Relaxed surfaces of Y6GaS5 (C2/m)

Miller indices refer to the conventional cell with roughly a = 6.8 Å, b = 11.8 Å, c = 6.8 Å, beta = 109.5°. A slab's termination, or an adsorbate's site, needn't be the most stable one. Unless it was free, the lattice is the bulk crystal's, which may come from another functional.

A (131) slab (4 Ga, 20 S and 24 Y atoms), relaxed in r2SCAN+rVV10:
48
Lattice="8.8282 0 0 3.5135 10.5931 0 0 0 23.7035" pbc="T T F"
Ga 7.932 6.184 7.424
S 6.143 0.894 7.575
S 0.911 2.633 7.585
S 4.388 4.38 7.589
S 2.652 7.951 7.588
S 6.176 9.747 7.604
Y 0.001 -0.001 7.783
Y 7.074 3.539 7.806
Y 10.576 5.309 7.79
Y 5.294 7.065 7.812
Y 8.818 8.817 7.842
Y 3.514 1.768 7.872
Y 4.42 4.417 10.444
S 1.765 5.297 10.449
Y 7.93 6.178 10.38
Ga 8.823 0.001 10.468
Y 6.177 0.886 10.488
S 3.547 1.77 10.486
Y 0.878 2.649 10.479
S 7.056 3.535 10.468
S 5.286 7.058 10.475
Y 2.636 7.945 10.484
S 8.798 8.827 10.534
Y 6.157 9.709 10.485
S 6.179 0.875 13.235
Y 3.529 1.761 13.224
S 9.688 2.64 13.217
Y 7.058 3.524 13.215
Ga 4.413 4.409 13.236
Y 1.763 5.294 13.219
S 7.951 6.176 13.17
Y 5.284 7.058 13.22
S 2.635 7.945 13.229
Y 8.819 8.825 13.324
S 6.156 9.706 13.254
Y 12.329 10.586 13.259
Y 0.893 2.642 15.832
Y 6.162 0.871 15.898
Y 4.405 4.411 15.921
Y 7.931 6.186 15.862
Y 11.455 7.938 15.891
Y 6.172 9.694 15.913
S 0.019 0.03 16.115
S 3.496 1.777 16.118
S 7.093 3.516 16.129
S 1.744 5.256 16.1
S 5.269 7.052 16.115
Ga 8.817 8.819 16.28

A (10-1) slab (4 Ga, 20 S and 24 Y atoms), relaxed in r2SCAN+rVV10:
48
Lattice="7.9022 0 0 0 11.8471 0 0 0 23.6925" pbc="T T F"
Ga 5.937 5.924 7.416
S 5.897 1.94 7.593
S 2.001 1.955 7.556
S 1.965 5.924 7.617
S 2.001 9.892 7.556
S 5.897 9.907 7.593
Y 7.889 0 7.783
Y 7.895 3.945 7.803
Y 3.957 3.968 7.786
Y 3.957 7.879 7.786
Y 7.895 7.902 7.803
Y 3.956 0 7.918
S 3.947 3.934 10.449
Y 1.972 5.924 10.439
Y 5.926 5.924 10.384
S 3.947 7.913 10.449
Ga 0.004 0 10.469
Y 1.975 1.973 10.479
Y 5.93 1.968 10.472
S 0.003 3.957 10.463
S 0.003 7.89 10.463
Y 1.975 9.874 10.479
Y 5.93 9.879 10.472
S 3.951 0 10.56
S 5.932 5.924 13.132
S 1.978 1.966 13.23
S 5.935 1.989 13.243
Y 0.006 3.951 13.214
Y 3.953 3.955 13.22
Ga 1.976 5.924 13.224
Y 0.006 7.896 13.214
Y 3.953 7.892 13.22
S 1.978 9.881 13.23
S 5.935 9.858 13.243
Y 0.009 0 13.253
Y 3.957 0 13.308
Y 5.927 5.924 15.775
Y 1.988 1.979 15.89
Y 5.926 1.956 15.907
Y 1.994 5.924 15.91
Y 1.988 9.868 15.89
Y 5.926 9.892 15.907
S 0.016 0 16.075
S 3.986 3.983 16.1
S 7.882 3.969 16.137
S 3.986 7.864 16.1
S 7.882 7.878 16.137
Ga 3.946 0 16.276
